Relaxed structures from a DFT study of an O vacancy in a stack of amorphous Ta2O5 between TiN(001) electrodes with 5.2 more O per nm²

They can include metastable forms and reference structures, such as a clean host or a free molecule. Learned potentials proposed many of the starting structures, and made any amorphous part.

A periodic cell (N65O111Ta40Ti65), relaxed in r2SCAN:
281
Lattice="10.79 0 0 0 10.79 0 -1.1909 1.031 29.9205" pbc="T T T"
Ti 4.639 4.581 0.034
Ti 7.951 9.6 0.033
Ti 9.633 1.323 0.061
Ti 6.34 7.122 0.136
Ti 10.429 7.88 0.058
Ti 7.123 2.895 0.158
Ti 0.585 3.762 0.154
Ti 1.32 10.413 0.177
N 7.55 0.848 0.337
N 0.953 1.703 0.325
N 5.043 2.505 0.299
N 9.215 3.319 0.342
N 2.6 4.188 0.26
N 6.764 4.983 0.328
N 0.079 5.86 0.287
N 4.209 6.711 0.286
N 8.393 7.488 0.278
N 1.781 8.357 0.314
N 5.924 9.192 0.305
N 10.048 9.996 0.321
N 3.401 0.074 0.414
Ti 5.487 0.46 0.423
N 7.141 2.94 2.345
N 0.515 3.784 2.332
N 4.656 4.612 2.33
Ti 0.087 5.857 2.346
N 2.165 6.264 2.34
Ti 4.221 6.674 2.335
N 6.316 7.087 2.32
N 10.469 7.919 2.325
N 7.979 9.58 2.342
N 1.326 10.413 2.335
N 5.491 0.461 2.365
Ti 7.611 0.865 2.416
N 9.646 1.287 2.365
Ti 0.939 1.709 2.388
N 2.996 2.128 2.41
Ti 5.026 2.572 2.401
Ti 9.226 3.375 2.385
Ti 2.593 4.187 2.356
Ti 6.746 5.029 2.356
N 8.811 5.43 2.353
Ti 8.399 7.495 2.362
Ti 1.774 8.329 2.358
N 3.83 8.758 2.355
Ti 5.9 9.13 2.398
Ti 10.052 9.992 2.37
Ti 3.372 10.843 2.421
Ti 5.495 0.458 4.45
N 7.566 0.876 4.501
Ti 9.632 1.301 4.513
N 0.922 1.707 4.486
N 5.075 2.541 4.502
Ti 7.146 2.958 4.501
N 9.222 3.371 4.496
Ti 0.506 3.793 4.484
N 2.587 4.199 4.468
Ti 4.659 4.618 4.484
N 6.733 5.026 4.5
Ti 8.805 5.436 4.483
N 0.087 5.853 4.461
Ti 2.165 6.265 4.504
N 4.244 6.681 4.467
Ti 6.319 7.096 4.454
N 8.389 7.509 4.476
Ti 10.462 7.914 4.492
N 1.75 8.341 4.458
Ti 3.828 8.748 4.507
N 5.905 9.168 4.484
Ti 7.98 9.587 4.487
N 10.049 10.005 4.473
Ti 1.335 10.414 4.46
N 3.411 10.834 4.511
Ti 3.004 2.13 4.557
Ti 1.751 8.365 6.549
N 5.496 0.466 6.62
Ti 7.564 0.883 6.589
Ti 0.91 1.681 6.589
Ti 5.108 2.564 6.616
Ti 9.191 3.405 6.614
N 0.504 3.784 6.628
Ti 2.602 4.196 6.584
Ti 6.743 5.054 6.641
N 8.796 5.452 6.63
Ti 0.052 5.852 6.568
N 2.167 6.266 6.622
Ti 4.287 6.656 6.574
N 6.315 7.098 6.618
Ti 8.351 7.492 6.6
N 10.455 7.932 6.604
N 3.83 8.749 6.602
Ti 5.917 9.165 6.586
N 7.98 9.595 6.628
Ti 10.052 10.014 6.564
N 1.337 10.42 6.609
Ti 3.415 10.839 6.597
N 9.629 1.305 6.656
N 3.009 2.122 6.664
N 7.152 2.969 6.676
N 4.67 4.611 6.654
N 0.937 1.686 8.628
N 2.596 4.187 8.638
N 0.073 5.856 8.641
N 1.733 8.337 8.588
N 5.9 9.175 8.593
N 10.051 10.032 8.645
N 7.563 0.896 8.689
Ti 3.011 2.129 8.686
N 5.097 2.537 8.69
N 9.217 3.423 8.683
Ti 2.162 6.244 8.744
N 4.247 6.663 8.677
N 8.366 7.521 8.658
Ti -0.283 7.955 8.702
Ti 3.792 8.7 8.699
N 3.416 10.837 8.694
Ti 9.633 1.278 8.815
Ti 0.495 3.807 8.774
N 6.731 5.071 8.759
Ti 5.538 0.457 8.909
Ti 7.167 2.983 8.902
Ti 7.996 9.604 8.881
Ti 1.305 10.44 8.935
Ti 4.638 4.611 8.992
Ti 8.822 5.532 9.117
Ti 6.276 7.156 9.072
O 3.629 8.792 10.542
O 0.635 3.588 10.606
O -0.319 8.022 10.569
O 2.105 6.14 10.677
O 7.815 9.6 10.705
O 1.587 10.488 10.694
O 5.315 11.017 10.68
O 9.762 1.358 10.755
O 7.262 3.097 10.835
O 4.435 4.341 10.837
O 6.173 7.543 10.823
O 8.983 5.852 10.918
O 3.269 1.792 11.015
Ta 3.488 10.472 11.271
Ta -0.043 2.41 11.864
Ta 9.794 7.28 12.065
Ta 6.707 8.965 12.105
Ta 3.818 3.146 12.206
Ta 2.125 5.821 12.437
Ta 7.498 3.574 12.595
O 2.098 3.886 12.621
O 4.796 9.643 12.615
O 9.455 3.498 12.662
O 8.158 7.921 12.821
O 0.333 6.157 12.923
O 0.925 1.207 12.961
O 3.036 7.34 12.97
O -0.095 8.832 12.957
O 5.629 2.978 13.061
O 6.994 5.318 13.08
O 2.608 10.101 13.101
O 7.1 10.546 13.197
O 4.155 5.069 13.521
O 5.687 7.775 13.627
Ta 0.739 10.222 13.813
O 3.583 2.106 13.912
O 9.637 10.997 13.886
O 7.754 2.383 14.115
Ta 3.815 8.715 14.063
Ta 5.642 5.971 14.324
Ta 8.036 0.596 14.593
O 1.752 8.566 14.857
Ta 4.862 2.78 15.096
O 5.976 4.36 15.476
O 4.244 7.075 15.459
O 4.373 9.865 15.464
O 7.13 6.548 15.729
O 9.845 7.985 15.689
O 7.368 9.844 15.719
O 0.606 10.653 15.679
O 5.807 1.301 15.753
O 1.234 5.738 16.103
O 3.565 3.42 16.32
O 9.041 1.142 16.411
O 0.891 2.8 16.427
Ta 0.917 7.574 16.352
Ta 8.118 8.175 16.421
Ta 5.58 10.373 16.9
Ta 0.229 1.19 16.979
O 2.513 8.132 17.233
O 5.86 8.519 17.222
Ta 2.053 4.294 17.258
O 7.752 3.402 17.364
Ta 7.132 5.221 17.441
Ta 4.177 7.215 17.446
O 5.379 5.75 17.599
O 8.466 6.587 17.732
O 3.026 5.692 17.988
O 8.67 9.035 17.957
O 4.189 10.942 18.032
O 0.167 7.625 18.148
O 1.569 11.273 18.129
O 6.895 11.277 18.073
Ta 8.209 1.798 18.229
O -0.728 1.574 18.637
O 0.687 4.383 18.644
O 2.665 2.887 18.804
O 4.355 8.079 19.151
Ta 2.999 1.058 19.281
O 7.086 5.132 19.32
Ta 9.411 7.695 19.308
O 8.009 2.349 20.038
O 7.439 7.882 20.018
Ta 1.148 3.585 20.297
O 9.252 6.206 20.376
O 4.552 1.088 20.466
Ta 3.421 8.715 20.597
O 2.385 10.317 20.57
O 9.702 8.983 20.734
O 1.751 1.786 20.827
O 2.387 4.672 21.035
Ta 7.183 6.205 20.972
O -0.505 3.473 21.185
O 6.997 10.457 21.177
O 5.281 5.978 21.256
O 2.589 7.277 21.273
Ta 8.451 3.007 21.792
Ta 8.141 9.127 21.816
O 4.727 9.219 21.758
O 7.818 4.696 22.101
Ta 5.591 11.502 22.064
O 6.681 2.156 22.305
Ta 3.618 5.756 22.271
O 7.497 7.486 22.493
Ta 1.998 11.524 22.547
O 3.956 1.374 23.012
O 0.356 10.999 23.107
O 4.07 4.219 23.207
O 9.139 2.121 23.308
O 1.858 5.801 23.297
O 8.759 10.045 23.309
O 1.777 2.38 23.436
O 4.235 7.183 23.435
O 2.762 9.889 23.452
O 5.749 10.323 23.669
Ta 4.363 9.044 23.882
Ta 3.366 2.845 24.487
Ta 9.615 11.435 24.455
Ta 1.375 5.822 25.036
O 0.451 7.542 25.039
O 5.173 2.952 25.363
O 2.478 4.175 25.418
O -0.254 4.961 25.515
O 0.241 1.293 25.579
O 2.982 1.38 25.741
O 4.488 8.677 25.705
O 8.294 1.176 25.783
O 7.869 4.191 25.91
O 9.512 9.93 25.882
O 5.477 5.853 26.017
O 2.628 6.786 26.088
O 1.275 9.776 26.332
Ta 6.093 4.121 26.43
O 9.182 7.147 26.419
Ta -0.112 8.499 26.554
Ta 9.143 5.365 26.78
Ta 4.31 7.08 26.842
Ta 1.609 11.598 26.893
Ta 8.767 11.134 27.46
O 1.852 2.476 28.063
O 7.615 5.94 28.087
O 0.751 7.573 28.067
O 7.056 10.663 28.139
O 8.523 2.145 28.216
O 5.836 3.693 28.185
O -0.647 4.794 28.232
O 3.675 5.798 28.193
O 5.062 8.089 28.235
O 9.345 9.208 28.178
O 2.672 10.493 28.22
O -0.098 11.422 28.161
Ti 1.826 3.031 29.739
Ti 7.594 6.354 29.805
Ti 0.984 7.373 29.842
Ti 2.659 9.886 29.876

A periodic cell (N65O111Ta40Ti65), relaxed in r2SCAN:
281
Lattice="10.79 0 0 0 10.79 0 -1.1909 1.031 29.9205" pbc="T T T"
Ti 9.652 1.333 0.045
Ti 4.658 4.584 0.017
Ti 10.445 7.881 0.047
Ti 7.966 9.606 0.021
Ti 7.144 2.901 0.134
Ti 0.603 3.772 0.129
Ti 6.359 7.126 0.113
N 2.619 4.194 0.235
Ti 1.34 10.419 0.156
N 7.568 0.856 0.313
N 0.973 1.71 0.302
N 5.061 2.511 0.275
N 9.233 3.326 0.315
N 6.783 4.989 0.302
N 0.097 5.864 0.263
N 4.229 6.719 0.259
N 8.412 7.492 0.256
N 1.802 8.364 0.292
N 5.942 9.198 0.281
N 10.067 10.002 0.293
N 3.42 0.08 0.391
Ti 5.506 0.468 0.398
N 5.51 0.468 2.34
N 9.666 1.294 2.338
N 7.161 2.946 2.317
N 0.535 3.79 2.307
Ti 2.611 4.193 2.329
N 4.675 4.619 2.3
Ti 6.769 5.035 2.329
N 8.831 5.435 2.325
Ti 0.105 5.862 2.322
N 2.185 6.27 2.31
Ti 4.243 6.68 2.31
N 6.335 7.093 2.293
Ti 8.417 7.5 2.338
N 10.488 7.925 2.299
Ti 1.796 8.335 2.332
N 3.85 8.765 2.33
N 7.998 9.586 2.315
Ti 10.072 9.999 2.345
N 1.346 10.419 2.311
Ti 7.629 0.873 2.391
Ti 0.961 1.717 2.361
N 3.016 2.135 2.387
Ti 5.045 2.578 2.376
Ti 9.248 3.383 2.359
Ti 5.918 9.136 2.373
Ti 3.393 10.849 2.397
Ti 5.516 0.466 4.423
N 2.609 4.205 4.443
Ti 4.68 4.624 4.45
N 0.108 5.858 4.436
N 4.263 6.687 4.437
Ti 6.338 7.102 4.424
N 8.409 7.516 4.447
N 1.769 8.347 4.43
N 10.07 10.01 4.442
Ti 1.354 10.422 4.436
N 7.587 0.883 4.473
Ti 9.652 1.307 4.487
N 0.944 1.714 4.46
Ti 3.027 2.137 4.537
N 5.097 2.548 4.479
Ti 7.168 2.966 4.47
N 9.243 3.377 4.466
Ti 0.53 3.8 4.452
N 6.753 5.033 4.47
Ti 8.824 5.441 4.454
Ti 2.185 6.272 4.475
Ti 10.484 7.919 4.46
Ti 3.846 8.755 4.482
N 5.926 9.175 4.456
Ti 8.002 9.594 4.457
N 3.433 10.842 4.487
Ti 0.07 5.853 6.544
Ti 4.307 6.662 6.54
Ti 1.767 8.373 6.517
Ti 10.071 10.016 6.529
N 5.517 0.475 6.598
Ti 7.576 0.887 6.558
N 9.652 1.309 6.617
Ti 0.942 1.695 6.563
N 3.034 2.129 6.641
Ti 5.125 2.573 6.591
N 7.176 2.976 6.639
Ti 9.23 3.412 6.582
N 0.532 3.79 6.61
Ti 2.622 4.199 6.561
N 4.69 4.619 6.615
Ti 6.76 5.062 6.613
N 8.816 5.458 6.601
N 2.185 6.272 6.585
N 6.334 7.106 6.586
Ti 8.373 7.501 6.567
N 10.475 7.936 6.574
N 3.849 8.756 6.574
Ti 5.938 9.173 6.556
N 8.001 9.601 6.599
N 1.36 10.429 6.585
Ti 3.444 10.849 6.573
N 0.96 1.7 8.607
N 9.283 3.423 8.619
N 2.617 4.197 8.619
N 0.081 5.855 8.613
N 4.261 6.673 8.639
N 8.384 7.526 8.623
N 1.748 8.351 8.552
N 5.921 9.182 8.559
N 10.073 10.031 8.603
N 7.581 0.899 8.658
Ti 9.658 1.277 8.748
Ti 3.047 2.14 8.662
N 5.132 2.547 8.686
N 6.745 5.091 8.702
Ti 2.179 6.254 8.694
Ti -0.265 7.965 8.684
Ti 3.805 8.708 8.662
N 3.447 10.843 8.681
Ti 0.517 3.798 8.787
Ti 5.565 0.45 8.901
Ti 7.2 2.993 8.856
Ti 8.02 9.609 8.853
Ti 1.324 10.446 8.885
Ti 4.655 4.638 9.001
Ti 6.29 7.167 9.028
Ti 8.829 5.54 9.068
O -0.324 8.045 10.545
O 3.613 8.771 10.518
O 2.032 6.238 10.591
O 9.765 1.257 10.691
O 7.561 3.257 10.666
O 0.692 3.565 10.67
O 7.838 9.585 10.681
O 1.597 10.515 10.653
O 5.357 10.903 10.677
O 4.432 4.469 10.82
O 6.169 7.563 10.779
O 8.929 5.89 10.877
O 3.325 1.794 11.006
Ta 3.483 10.445 11.249
Ta -0.018 2.267 11.806
Ta 9.669 7.339 12.014
Ta 6.651 9.008 12.052
Ta 3.994 3.128 12.157
Ta 1.88 5.835 12.333
O 5.831 2.762 12.417
Ta 7.583 3.552 12.508
O 4.763 9.599 12.628
O 9.527 3.327 12.683
O 2.337 4.073 12.701
O 8.056 7.947 12.816
O 1.046 1.172 12.928
O 0.109 6.169 12.909
O -0.208 8.876 12.953
O 2.562 9.942 13.032
O 3.049 7.003 13.12
O 7.15 5.25 13.19
O 7.114 10.561 13.181
O 5.632 7.675 13.568
Ta 0.725 10.207 13.794
O 9.662 11.163 13.824
O 3.801 2.162 13.89
O 4.661 4.575 13.917
Ta 3.787 8.612 14.048
O 7.635 2.45 14.122
Ta 5.877 5.985 14.462
Ta 8.036 0.665 14.554
O 1.706 8.528 14.81
Ta 4.809 3 15.234
O 4.362 9.781 15.398
O 4.328 7.013 15.499
O 5.779 1.389 15.742
O 7.398 9.941 15.711
O 0.613 10.67 15.652
O 7.211 6.609 15.758
O 9.803 8.103 15.767
O 6.096 4.429 15.881
O 1.129 5.769 16.157
O 9.054 1.169 16.402
O 3.481 3.423 16.415
Ta 0.867 7.619 16.377
O 0.862 2.842 16.463
Ta 8.078 8.304 16.533
Ta 5.553 10.514 16.831
Ta 0.219 1.204 16.962
O 2.501 8.148 17.169
O 5.902 8.624 17.181
Ta 1.96 4.375 17.318
Ta 4.212 7.302 17.44
O 7.906 3.44 17.487
Ta 7.166 5.235 17.56
O 8.454 6.65 17.805
O 3.066 5.73 17.928
O 5.496 5.995 17.863
O 4.152 11.113 17.914
O 8.676 9.122 18.056
O 1.553 11.247 18.117
O 6.864 11.314 18.057
O 0.17 7.674 18.197
Ta 8.237 1.787 18.267
O -0.699 1.552 18.646
O 0.655 4.479 18.714
O 2.578 2.906 18.836
O 4.269 8.339 19.078
Ta 2.952 1.073 19.265
O 7.159 5.049 19.434
Ta 9.425 7.71 19.373
O 8.033 2.292 20.081
O 7.449 7.876 20.067
Ta 1.125 3.593 20.342
O 4.523 1.047 20.433
O 9.289 6.231 20.447
Ta 3.403 8.755 20.627
O 2.339 10.331 20.591
O 1.714 1.786 20.835
O 9.702 9 20.798
Ta 7.199 6.203 21.035
O 2.387 4.646 21.076
O -0.528 3.484 21.221
O 2.618 7.24 21.202
O 7.004 10.471 21.188
O 5.295 5.996 21.256
Ta 8.425 3.01 21.824
O 4.745 9.242 21.762
Ta 8.127 9.136 21.855
Ta 5.571 11.5 22.043
O 7.82 4.706 22.178
O 6.64 2.173 22.291
Ta 3.627 5.772 22.268
O 7.489 7.494 22.546
Ta 1.979 11.529 22.546
O 3.937 1.378 22.987
O 0.341 11.007 23.12
O 4.083 4.23 23.2
O 9.111 2.127 23.326
O 1.872 5.836 23.289
O 8.741 10.056 23.342
O 1.769 2.396 23.426
O 4.239 7.205 23.424
O 2.752 9.881 23.43
O 5.739 10.354 23.672
Ta 4.363 9.063 23.883
Ta 3.366 2.857 24.467
Ta 9.611 11.445 24.473
Ta 1.384 5.837 25.026
O 0.459 7.554 25.027
O 5.175 2.951 25.345
O 2.482 4.184 25.402
O -0.247 4.971 25.491
O 0.242 1.313 25.582
O 2.989 1.381 25.714
O 4.491 8.688 25.7
O 8.289 1.182 25.793
O 7.88 4.195 25.885
O 9.521 9.942 25.886
O 5.486 5.853 25.99
O 2.639 6.797 26.077
O 1.284 9.786 26.312
Ta 6.103 4.12 26.404
O 9.194 7.156 26.402
Ta -0.099 8.506 26.547
Ta 9.152 5.372 26.757
Ta 4.325 7.077 26.828
Ta 1.624 11.605 26.877
Ta 8.779 11.137 27.465
O 1.871 2.484 28.041
O 0.77 7.579 28.048
O 7.627 5.946 28.063
O 7.064 10.665 28.126
O 8.544 2.155 28.2
O 5.85 3.696 28.16
O -0.633 4.802 28.207
O 3.693 5.797 28.171
O 5.09 8.087 28.212
O 9.362 9.208 28.167
O 2.693 10.499 28.196
O -0.077 11.423 28.151
Ti 1.844 3.039 29.717
Ti 7.61 6.36 29.781
Ti 1.006 7.381 29.824
Ti 2.679 9.893 29.852

A periodic cell (N65O111Ta40Ti65), relaxed in HSE06:
281
Lattice="10.79 0 0 0 10.79 0 -1.1909 1.031 29.9205" pbc="T T T"
Ti 4.651 4.605 0.048
Ti 9.642 1.34 0.083
Ti 6.357 7.156 0.141
Ti 10.447 7.88 0.084
Ti 7.976 9.628 0.067
Ti 7.125 2.875 0.171
Ti 0.625 3.782 0.151
Ti 1.321 10.4 0.185
N 7.571 0.858 0.341
N 0.976 1.716 0.338
N 5.067 2.507 0.312
N 2.618 4.195 0.271
N 6.788 4.991 0.338
N 0.092 5.866 0.297
N 4.236 6.716 0.294
N 8.409 7.495 0.291
N 1.802 8.377 0.323
N 5.946 9.201 0.31
N 10.078 10.002 0.326
N 3.432 0.086 0.434
Ti 5.531 0.459 0.445
N 9.236 3.328 0.352
N 9.666 1.293 2.35
N 7.164 2.944 2.333
N 0.536 3.795 2.318
N 4.673 4.617 2.309
Ti 6.793 5.061 2.341
N 8.837 5.436 2.328
Ti 0.076 5.882 2.346
N 2.188 6.274 2.33
Ti 4.277 6.654 2.34
N 6.333 7.092 2.292
N 10.491 7.928 2.309
N 3.854 8.768 2.338
N 8.002 9.591 2.334
N 1.348 10.419 2.309
Ti 3.357 0.086 2.425
N 5.512 0.473 2.356
Ti 7.645 0.875 2.43
Ti 0.972 1.693 2.382
N 3.02 2.144 2.391
Ti 5.03 2.612 2.409
Ti 9.269 3.397 2.377
Ti 2.59 4.17 2.353
Ti 8.39 7.486 2.356
Ti 1.824 8.371 2.367
Ti 5.9 9.111 2.403
Ti 10.111 9.991 2.374
Ti 5.567 0.451 4.433
N 2.618 4.208 4.436
N 0.105 5.853 4.431
N 4.263 6.696 4.441
Ti 6.347 7.131 4.415
N 8.419 7.519 4.448
N 1.763 8.344 4.43
N 10.066 10.012 4.446
Ti 1.337 10.406 4.428
N 7.588 0.886 4.473
Ti 9.6 1.324 4.476
N 0.942 1.724 4.46
N 5.102 2.547 4.47
Ti 7.155 2.922 4.475
N 9.239 3.379 4.465
Ti 0.546 3.839 4.461
Ti 4.663 4.644 4.453
N 6.751 5.032 4.47
Ti 8.848 5.419 4.457
Ti 2.165 6.272 4.471
Ti 10.498 7.881 4.461
Ti 3.837 8.731 4.478
N 5.933 9.174 4.459
Ti 8.009 9.644 4.456
N 3.44 10.836 4.488
Ti 3.054 2.151 4.553
Ti 7.583 0.885 6.518
Ti 0.955 1.662 6.539
Ti 2.602 4.154 6.532
Ti 0.039 5.869 6.511
Ti 4.352 6.631 6.509
Ti 1.796 8.417 6.484
Ti 5.906 9.153 6.532
Ti 10.109 10.014 6.506
N 5.525 0.472 6.585
N 9.653 1.306 6.606
N 3.036 2.134 6.629
Ti 5.114 2.593 6.557
N 7.18 2.974 6.63
Ti 9.233 3.425 6.568
N 0.529 3.793 6.601
N 4.689 4.617 6.609
Ti 6.785 5.074 6.608
N 8.821 5.459 6.6
N 2.187 6.266 6.564
N 6.329 7.106 6.582
Ti 8.341 7.486 6.551
N 10.479 7.94 6.56
N 3.848 8.751 6.563
N 8.001 9.6 6.583
N 1.36 10.426 6.581
Ti 3.41 10.881 6.556
N 1.746 8.356 8.518
N 5.915 9.172 8.521
N 7.58 0.9 8.634
N 0.967 1.691 8.56
Ti 3.078 2.155 8.615
N 9.279 3.423 8.589
N 2.616 4.19 8.59
N 0.078 5.859 8.582
N 4.267 6.676 8.606
N 8.381 7.517 8.583
Ti -0.242 7.948 8.642
Ti 3.783 8.677 8.636
N 10.08 10.033 8.559
N 3.437 10.845 8.649
Ti 9.618 1.281 8.72
N 5.124 2.545 8.654
Ti 0.534 3.806 8.741
N 6.754 5.093 8.663
Ti 2.174 6.244 8.651
Ti 5.579 0.43 8.848
Ti 7.186 2.961 8.832
Ti 8.032 9.636 8.805
Ti 1.314 10.463 8.858
Ti 4.634 4.651 8.955
Ti 8.834 5.541 9.022
Ti 6.29 7.189 8.989
O 2.04 6.249 10.55
O -0.338 8.063 10.492
O 3.607 8.771 10.474
O 9.762 1.246 10.637
O 7.52 3.231 10.643
O 0.708 3.534 10.612
O 7.823 9.597 10.63
O 1.607 10.525 10.607
O 5.353 10.889 10.621
O 6.17 7.562 10.725
O 4.436 4.451 10.769
O 8.94 5.888 10.811
O 3.347 1.786 11.009
Ta 3.492 10.443 11.2
Ta -0.015 2.252 11.745
Ta 9.673 7.343 11.955
Ta 6.654 9.015 11.993
Ta 3.989 3.145 12.128
Ta 1.885 5.864 12.289
O 5.815 2.795 12.456
Ta 7.58 3.535 12.48
O 9.528 3.308 12.609
O 2.346 4.108 12.643
O 4.765 9.593 12.578
O 8.056 7.938 12.735
O 0.105 6.157 12.834
O 1.005 1.146 12.882
O -0.181 8.841 12.917
O 2.57 9.939 12.995
O 3.021 7.039 13.102
O 7.157 5.227 13.19
O 7.12 10.52 13.164
O 5.628 7.672 13.527
Ta 0.738 10.178 13.768
O 9.662 11.073 13.815
O 3.756 2.226 13.878
O 4.643 4.623 13.912
Ta 3.805 8.624 14.016
O 7.681 2.398 14.057
Ta 5.887 5.996 14.437
Ta 8.055 0.627 14.524
O 1.689 8.555 14.812
Ta 4.768 3.041 15.219
O 4.364 9.803 15.358
O 4.335 7.05 15.471
O 0.645 10.74 15.604
O 5.715 1.427 15.725
O 7.2 6.634 15.749
O 7.384 9.954 15.715
O 9.788 8.14 15.784
O 6.095 4.442 15.856
O 1.102 5.79 16.186
O 9.061 1.19 16.364
O 3.462 3.453 16.417
Ta 0.858 7.635 16.389
O 0.85 2.884 16.476
Ta 8.067 8.316 16.54
Ta 5.529 10.55 16.803
Ta 0.225 1.232 16.929
O 2.495 8.15 17.158
O 5.863 8.659 17.172
Ta 1.952 4.399 17.341
Ta 4.218 7.329 17.413
O 7.91 3.464 17.479
Ta 7.152 5.248 17.541
O 5.484 6.012 17.82
O 8.438 6.655 17.79
O 3.068 5.748 17.904
O 4.15 11.116 17.917
O 6.855 11.353 18.006
O 8.637 9.112 18.074
O 1.558 11.286 18.093
Ta 8.237 1.801 18.234
O 0.148 7.699 18.192
O -0.713 1.524 18.605
O 0.679 4.498 18.756
O 2.57 2.908 18.861
O 4.247 8.316 19.081
Ta 2.94 1.064 19.269
O 7.122 5.068 19.408
Ta 9.403 7.702 19.375
O 8.052 2.269 20.058
O 7.452 7.857 20.095
O 4.51 1.012 20.444
Ta 1.148 3.588 20.365
O 9.281 6.209 20.419
Ta 3.394 8.746 20.627
O 2.324 10.31 20.557
O 9.706 8.964 20.81
O 1.742 1.778 20.853
Ta 7.208 6.171 21.037
O 2.386 4.639 21.125
O -0.509 3.427 21.224
O 2.64 7.228 21.22
O 5.312 5.965 21.301
O 7.013 10.418 21.253
Ta 8.438 2.954 21.812
O 4.712 9.266 21.77
Ta 8.154 9.095 21.894
Ta 5.56 11.467 22.044
O 7.84 4.652 22.136
O 6.642 2.131 22.253
Ta 3.637 5.768 22.3
O 7.531 7.443 22.554
Ta 1.984 11.528 22.566
O 3.948 1.371 23.013
O 0.347 11.022 23.131
O 4.076 4.232 23.24
O 9.088 2.066 23.326
O 1.893 5.863 23.333
O 4.257 7.214 23.429
O 2.745 9.881 23.439
O 8.778 10.001 23.383
O 1.785 2.377 23.455
O 5.722 10.333 23.691
Ta 4.349 9.061 23.9
Ta 3.37 2.847 24.497
Ta 9.619 11.415 24.504
Ta 1.387 5.833 25.062
O 0.479 7.55 25.102
O 5.167 2.971 25.391
O 2.467 4.167 25.411
O -0.248 4.982 25.537
O 0.249 1.283 25.607
O 4.468 8.67 25.714
O 8.315 1.175 25.829
O 2.982 1.392 25.763
O 7.871 4.224 25.938
O 9.527 9.935 25.933
O 5.489 5.862 26.06
O 2.648 6.753 26.127
Ta 6.099 4.128 26.45
O 1.284 9.786 26.374
O 9.202 7.161 26.452
Ta -0.093 8.507 26.61
Ta 9.158 5.384 26.799
Ta 4.322 7.09 26.869
Ta 1.62 11.604 26.919
Ta 8.781 11.136 27.505
O 1.876 2.474 28.104
O 7.646 5.957 28.123
O 0.767 7.589 28.112
O 5.855 3.703 28.201
O -0.632 4.807 28.247
O 3.698 5.809 28.226
O 5.075 8.102 28.25
O 9.365 9.217 28.213
O 7.075 10.674 28.179
O -0.08 11.433 28.186
O 8.542 2.146 28.254
O 2.679 10.505 28.254
Ti 1.864 3.019 29.766
Ti 7.613 6.343 29.829
Ti 1.004 7.396 29.883
Ti 2.675 9.902 29.897
